Relaxed structures from a DFT study of the 180° domain wall on (11-20) in wurtzite Zn0.917Mg0.083O

They can include metastable forms and reference structures, such as a clean host or a free molecule. Learned potentials proposed many of the starting structures, and made any amorphous part.

The alloy with the wall at one place (Mg10O120Zn110), relaxed in r2SCAN+rVV10:
240
Lattice="10.375 0 0 0 11.1846 0 -0.0036 2.7885 24.3671" pbc="T T T"
O 2.777 3.08 0.857
Zn 4.806 3.089 0.871
O 7.964 3.072 0.86
Zn 9.995 3.102 0.869
O 0.187 4.947 0.853
Zn 2.215 4.927 0.868
O 5.369 4.936 0.865
Zn 7.402 4.92 0.862
O 2.785 8.666 0.856
Zn 4.812 8.689 0.875
O 7.949 8.669 0.857
Zn 9.99 8.684 0.858
O 0.178 10.531 0.863
Zn 2.208 10.509 0.863
O 5.366 10.539 0.865
Zn 7.395 10.52 0.883
O 2.775 0.284 2.466
Zn 4.749 0.283 2.464
O 8.002 0.283 2.471
Mg 9.965 0.293 2.459
O 0.198 2.146 2.463
O 5.384 2.139 2.47
Zn 7.355 2.134 2.46
Zn 2.169 2.155 2.46
O 2.795 5.874 2.468
Zn 4.767 5.877 2.461
O 7.982 5.877 2.461
Zn 9.956 5.882 2.451
O 0.194 7.745 2.466
Zn 2.166 7.731 2.451
O 5.387 7.737 2.473
Zn 7.361 7.744 2.467
O 2.79 3.079 4.08
Zn 4.762 3.081 4.08
O 7.98 3.077 4.073
Zn 9.954 3.09 4.073
Zn 2.168 4.943 4.085
O 5.387 4.942 4.076
Zn 7.36 4.939 4.073
O 0.196 4.952 4.077
O 2.77 8.665 4.081
Zn 4.747 8.665 4.082
O 7.999 8.67 4.08
Mg 9.964 8.668 4.087
O 0.185 10.53 4.065
Zn 2.157 10.535 4.089
O 5.375 10.531 4.078
Zn 7.347 10.526 4.073
O 0.196 2.146 5.686
Zn 2.169 2.146 5.694
O 5.387 2.148 5.69
Zn 7.36 2.144 5.685
O 2.791 5.871 5.698
Zn 4.769 5.87 5.688
O 7.977 5.874 5.688
Zn 9.952 5.874 5.701
O 0.191 7.738 5.696
Zn 2.163 7.734 5.711
O 5.373 7.742 5.698
Zn 7.345 7.737 5.676
O 2.789 11.465 5.697
Zn 4.764 11.472 5.694
O 7.979 11.465 5.685
Zn 9.956 11.462 5.683
O 2.791 3.076 7.308
Zn 4.766 3.082 7.301
O 7.979 3.076 7.301
Zn 9.952 3.072 7.303
O 0.194 4.938 7.312
Zn 2.167 4.941 7.316
O 5.378 4.947 7.314
Zn 7.35 4.936 7.295
O 2.809 8.668 7.312
Mg 4.774 8.678 7.309
O 7.96 8.669 7.304
Zn 9.936 8.661 7.311
O 0.19 10.527 7.304
Zn 2.162 10.523 7.309
O 5.383 10.534 7.304
Zn 7.356 10.545 7.303
O 0.199 2.141 8.918
Zn 2.173 2.141 8.922
O 5.383 2.152 8.922
Zn 7.358 2.151 8.916
O 2.809 5.871 8.923
Mg 4.774 5.866 8.934
O 7.961 5.867 8.921
Zn 9.935 5.869 8.922
O 0.191 7.73 8.921
Zn 2.163 7.729 8.916
O 5.37 7.728 8.91
Zn 7.342 7.737 8.924
O 2.792 11.461 8.919
Zn 4.768 11.474 8.914
O 7.976 11.467 8.922
Zn 9.949 11.462 8.919
O 2.785 3.071 10.541
O 7.976 3.067 10.54
Zn 9.947 3.079 10.523
O 0.194 4.941 10.534
Zn 2.166 4.939 10.527
O 5.379 4.935 10.539
Zn 7.352 4.927 10.54
O 2.787 8.662 10.534
Zn 4.764 8.666 10.523
O 7.979 8.661 10.532
Zn 9.951 8.666 10.534
O 0.198 10.529 10.532
Zn 2.171 10.526 10.53
O 5.382 10.532 10.529
Zn 7.357 10.522 10.532
Zn 4.762 3.067 10.551
Mg 7.365 2.129 12.143
O 2.793 5.868 12.147
O 0.199 7.73 12.15
O 5.386 7.732 12.138
O 2.787 11.467 12.145
Zn 4.761 11.476 12.141
O 7.979 11.463 12.142
O 0.177 2.141 12.15
Zn 2.15 2.141 12.158
O 5.405 2.141 12.158
Zn 4.772 5.867 12.166
O 7.979 5.866 12.152
Zn 9.951 5.87 12.154
Zn 2.173 7.728 12.152
Zn 7.36 7.731 12.151
Zn 9.95 11.451 12.152
O 2.797 3.072 13.747
Zn 2.204 4.912 13.741
Zn 4.805 8.689 13.731
Zn 9.983 8.677 13.746
Zn 2.21 10.51 13.741
O 5.365 10.536 13.746
Zn 7.398 10.506 13.734
Mg 4.788 3.079 13.751
O 7.933 3.06 13.753
Zn 9.968 3.094 13.751
O 0.178 4.934 13.757
O 5.362 4.924 13.759
Zn 7.396 4.92 13.76
O 2.779 8.664 13.752
O 7.95 8.658 13.757
O 0.181 10.521 13.755
Zn 2.819 2.12 15.473
O 4.853 2.137 15.463
Zn 7.996 2.12 15.479
O 10.025 2.138 15.464
Zn 0.225 5.891 15.476
O 2.251 5.871 15.459
Zn 5.412 5.879 15.468
O 7.441 5.874 15.468
Zn 2.835 7.712 15.468
O 4.869 7.739 15.455
Mg 8.007 7.721 15.471
O 10.001 7.728 15.471
Zn 0.216 11.476 15.472
O 2.247 11.461 15.46
Zn 5.409 11.47 15.475
O 7.442 11.451 15.463
Zn 0.256 3.074 17.063
O 2.229 3.074 17.065
Zn 5.442 3.073 17.069
O 7.418 3.069 17.079
Zn 2.851 4.934 17.062
O 4.822 4.936 17.069
Zn 8.036 4.929 17.061
O 10.012 4.934 17.071
Zn 0.264 8.664 17.059
O 2.235 8.66 17.063
Zn 5.451 8.67 17.069
O 7.425 8.664 17.072
Zn 2.858 10.52 17.052
O 4.83 10.531 17.08
Zn 8.042 10.527 17.078
O 10.018 10.526 17.073
Zn 2.857 2.149 18.683
O 4.828 2.142 18.687
Zn 0.258 5.87 18.686
O 2.232 5.865 18.681
Zn 5.451 5.875 18.677
O 7.424 5.871 18.681
Zn 2.862 7.724 18.676
O 4.833 7.739 18.689
Zn 8.045 7.742 18.696
O 10.02 7.735 18.683
Zn 0.278 11.46 18.684
O 2.252 11.459 18.679
Mg 5.436 11.472 18.687
O 7.402 11.46 18.685
Zn 8.05 13.313 18.689
O 10.021 13.321 18.682
Zn 0.26 3.073 20.296
O 2.233 3.072 20.297
Zn 5.448 3.087 20.29
O 7.421 3.072 20.296
Zn 2.856 4.935 20.294
O 4.828 4.947 20.297
Zn 8.042 4.934 20.292
O 10.015 4.936 20.298
Zn 0.275 8.664 20.293
O 2.25 8.659 20.297
Mg 5.44 8.661 20.306
O 7.405 8.664 20.305
Zn 2.868 10.527 20.299
O 4.839 10.521 20.287
Zn 8.049 10.526 20.289
O 10.023 10.526 20.293
Zn 0.256 5.866 21.919
O 2.228 5.864 21.911
Zn 5.446 5.868 21.925
O 7.42 5.865 21.91
Zn 2.853 7.719 21.924
O 4.825 7.728 21.91
Zn 8.043 7.728 21.919
O 10.018 7.73 21.905
Zn 0.263 11.458 21.917
O 2.235 11.458 21.912
Zn 5.45 11.464 21.897
O 7.424 11.455 21.909
Zn 2.854 13.322 21.913
O 4.826 13.325 21.904
Zn 8.034 13.316 21.91
O 10.011 13.318 21.906
Zn 0.216 3.077 23.508
O 2.248 3.066 23.514
Zn 5.41 3.082 23.507
O 7.438 3.064 23.519
Zn 2.811 4.912 23.508
O 4.841 4.928 23.519
Zn 8.002 4.912 23.506
O 10.031 4.929 23.519
Zn 0.227 8.688 23.501
O 2.254 8.67 23.517
Zn 5.409 8.662 23.512
O 7.439 8.664 23.518
Zn 2.84 10.51 23.502
O 4.875 10.528 23.519
Mg 8 10.513 23.515
O 9.995 10.522 23.504
